Relaxed structures from a DFT study of one Bi atom on free-standing monolayer 1H-MoSe2 with one Mo vacancy

They can include metastable forms and reference structures, such as a clean host or a free molecule. Learned potentials proposed many of the starting structures, and made any amorphous part.

A slab (BiMo26Se54, net moment 1 μB), relaxed in r2SCAN+rVV10:
81
Lattice="14.8664 8.5831 0 -14.8664 8.5831 0 0 0 17" pbc="T T F"
Se -4.941 4.746 6.145
Se 4.939 4.746 6.144
Se -8.262 4.769 6.139
Se 8.26 4.769 6.139
Se -6.606 7.618 6.114
Se -3.296 7.637 6.115
Se -0.001 7.627 6.14
Se 3.294 7.636 6.114
Se 6.604 7.618 6.114
Se -8.287 10.488 6.144
Se -4.967 10.494 6.115
Se -1.641 10.514 6.144
Se 1.639 10.515 6.145
Se 4.965 10.494 6.115
Se 8.285 10.489 6.144
Se -3.251 1.877 6.245
Se 3.249 1.877 6.243
Se -1.646 4.755 6.185
Se 1.644 4.755 6.185
Se -9.926 7.63 6.184
Se 9.924 7.629 6.185
Se -3.297 13.363 6.184
Se -0.002 13.413 6.244
Se 3.296 13.363 6.183
Se -0.001 1.822 6.501
Se -13.286 7.669 6.494
Se 13.288 7.672 6.5
Mo -4.953 2.859 7.835
Mo 4.951 2.858 7.834
Mo -9.889 5.708 7.831
Mo -6.598 5.717 7.786
Mo -0.001 5.749 7.832
Mo 6.596 5.717 7.786
Mo 9.886 5.708 7.831
Mo -3.317 5.757 7.798
Mo 3.315 5.757 7.798
Mo -8.224 8.576 7.798
Mo -4.957 8.583 7.768
Mo -1.654 8.595 7.786
Mo 1.653 8.594 7.786
Mo 4.954 8.582 7.767
Mo 8.221 8.576 7.798
Mo -6.618 11.437 7.786
Mo -3.328 11.416 7.798
Mo -0.002 11.448 7.835
Mo 3.326 11.417 7.798
Mo 6.616 11.437 7.786
Mo -1.686 2.945 7.93
Mo 1.685 2.944 7.929
Mo -11.476 8.571 7.928
Mo 11.472 8.57 7.929
Mo -1.709 14.235 7.928
Mo 1.707 14.234 7.928
Se -6.574 7.621 9.443
Se 6.571 7.621 9.443
Se -3.315 7.664 9.443
Se 3.313 7.664 9.444
Se -4.982 10.464 9.443
Se 4.979 10.464 9.442
Se -3.337 1.926 9.548
Se 3.336 1.926 9.548
Se -8.224 4.747 9.457
Se 8.222 4.747 9.458
Se -4.963 4.788 9.461
Se 4.961 4.788 9.461
Se -1.7 4.901 9.514
Se 1.698 4.9 9.513
Se -9.775 7.604 9.512
Se 9.771 7.604 9.513
Se -0.001 7.671 9.458
Se -8.24 10.485 9.461
Se -1.667 10.475 9.462
Se 1.665 10.475 9.461
Se 8.237 10.486 9.461
Se -3.395 13.245 9.513
Se 3.393 13.245 9.513
Se -0.001 13.314 9.547
Se -0.001 2.396 9.815
Se -12.795 7.385 9.811
Se 12.79 7.386 9.813
Bi -0.001 0 10.886

A slab (BiMo26Se54, net moment 1 μB), relaxed in r2SCAN+rVV10:
81
Lattice="14.8664 8.5831 0 -14.8664 8.5831 0 0 0 17" pbc="T T F"
Se -13.084 7.578 5.934
Se 13.078 7.578 5.929
Se -3.385 13.284 5.933
Se 0 13.334 5.911
Se 3.382 13.284 5.936
Se -8.225 4.755 6.014
Se 8.221 4.754 6.013
Se -9.836 7.626 5.976
Se -6.583 7.616 6.024
Se -3.294 7.613 6.041
Se 3.29 7.613 6.042
Se 6.579 7.615 6.024
Se 9.829 7.624 5.971
Se -8.282 10.488 6.033
Se -4.98 10.463 6.009
Se -1.663 10.464 6.001
Se 1.661 10.464 6.002
Se 4.976 10.463 6.009
Se 8.277 10.489 6.032
Se -3.251 1.95 6.072
Se 3.248 1.948 6.076
Se -1.631 4.736 6.128
Se 1.629 4.736 6.129
Se -4.932 4.764 6.051
Se 4.928 4.763 6.052
Se -0.001 7.598 6.065
Se 0.001 1.734 6.437
Mo -1.727 14.229 7.534
Mo 1.725 14.23 7.537
Mo -9.899 5.716 7.643
Mo 9.895 5.715 7.641
Mo -11.444 8.586 7.629
Mo 11.437 8.585 7.621
Mo -0.001 11.451 7.624
Mo -4.956 2.863 7.713
Mo 4.952 2.863 7.716
Mo -6.596 5.717 7.691
Mo -3.312 5.739 7.73
Mo 3.309 5.739 7.732
Mo 6.592 5.717 7.691
Mo -8.231 8.568 7.681
Mo -4.952 8.579 7.688
Mo -1.654 8.589 7.695
Mo 1.651 8.589 7.696
Mo 4.948 8.579 7.689
Mo 8.227 8.568 7.679
Mo -6.614 11.433 7.676
Mo -3.327 11.431 7.65
Mo 3.324 11.43 7.652
Mo 6.61 11.433 7.676
Mo -1.665 2.897 7.849
Mo -0.001 5.734 7.775
Mo 1.663 2.898 7.851
Se 13.419 7.782 8.833
Se -13.41 7.774 8.855
Se -0.002 13.41 9.214
Se -9.887 7.6 9.327
Se 6.593 7.622 9.35
Se 9.886 7.601 9.323
Se -8.241 10.478 9.347
Se -4.956 10.495 9.334
Se -1.648 10.526 9.311
Se 1.644 10.526 9.312
Se 4.954 10.494 9.335
Se 8.239 10.478 9.346
Se -6.6 13.346 9.324
Se 6.598 13.345 9.325
Se -3.301 13.362 9.285
Se 3.298 13.361 9.288
Se -4.973 4.768 9.373
Se 4.97 4.769 9.374
Se -1.695 4.852 9.442
Se 1.691 4.853 9.443
Se -6.595 7.622 9.35
Se -3.308 7.663 9.366
Se -0.002 7.68 9.381
Se 3.305 7.664 9.367
Se -11.518 10.446 9.392
Se 11.516 10.444 9.387
Se -0.001 2.283 9.849
Bi -0.008 17.052 11.089

A slab (BiMo26Se54, net moment 1 μB), relaxed in r2SCAN+rVV10:
81
Lattice="14.8664 8.5831 0 -14.8664 8.5831 0 0 0 17" pbc="T T F"
Se 0.02 2.196 6.8
Se -8.212 4.741 6.838
Se 8.213 4.744 6.839
Se -4.939 4.77 6.842
Se 4.937 4.767 6.841
Se -1.672 4.862 6.829
Se 1.675 4.899 6.819
Se -12.968 7.487 6.816
Se -9.795 7.585 6.817
Se -6.575 7.611 6.833
Se 6.579 7.611 6.831
Se 9.817 7.599 6.828
Se -3.301 7.662 6.832
Se -0.002 7.679 6.84
Se 3.305 7.671 6.832
Se -8.273 10.478 6.841
Se -4.99 10.466 6.833
Se -1.659 10.506 6.841
Se 1.654 10.508 6.841
Se 4.986 10.471 6.833
Se 8.266 10.475 6.841
Se -3.407 13.264 6.817
Se 3.401 13.272 6.815
Se -1.899 16.048 6.797
Se -3.31 1.91 6.851
Se 3.283 1.895 6.874
Se -0.001 13.38 6.877
Mo -4.953 2.859 8.5
Mo 4.946 2.859 8.5
Mo -1.706 2.984 8.5
Mo 1.669 3.044 8.5
Mo -9.85 5.686 8.5
Mo -6.58 5.713 8.5
Mo 6.578 5.713 8.5
Mo -3.308 5.777 8.5
Mo 0.003 5.787 8.501
Mo 3.312 5.784 8.5
Mo -11.395 8.515 8.5
Mo -8.207 8.561 8.5
Mo -4.954 8.579 8.5
Mo -1.659 8.612 8.5
Mo 1.657 8.614 8.5
Mo 4.959 8.583 8.5
Mo 8.208 8.558 8.499
Mo 11.426 8.568 8.5
Bi 14.801 8.616 8.5
Mo -6.632 11.424 8.5
Mo -3.353 11.405 8.5
Mo 3.347 11.41 8.5
Mo 6.628 11.425 8.5
Mo -0.003 11.453 8.5
Mo -1.807 14.198 8.5
Mo 1.8 14.194 8.5
Mo -5.012 14.268 8.499
Se -3.31 1.91 10.148
Se 3.283 1.895 10.126
Se -0.001 13.38 10.124
Se 0.019 2.196 10.2
Se -8.212 4.741 10.162
Se 8.213 4.744 10.161
Se -4.939 4.769 10.158
Se 4.938 4.768 10.159
Se -1.673 4.862 10.171
Se 1.675 4.899 10.182
Se -12.968 7.487 10.185
Se -9.795 7.584 10.183
Se -6.575 7.611 10.167
Se 6.579 7.611 10.168
Se 9.817 7.599 10.17
Se -3.301 7.662 10.169
Se -0.002 7.68 10.161
Se 3.306 7.671 10.168
Se -8.273 10.478 10.159
Se -4.99 10.466 10.167
Se -1.66 10.506 10.16
Se 1.655 10.509 10.159
Se 4.987 10.471 10.166
Se 8.266 10.475 10.158
Se -3.407 13.264 10.183
Se 3.401 13.272 10.185
Se -1.899 16.049 10.203
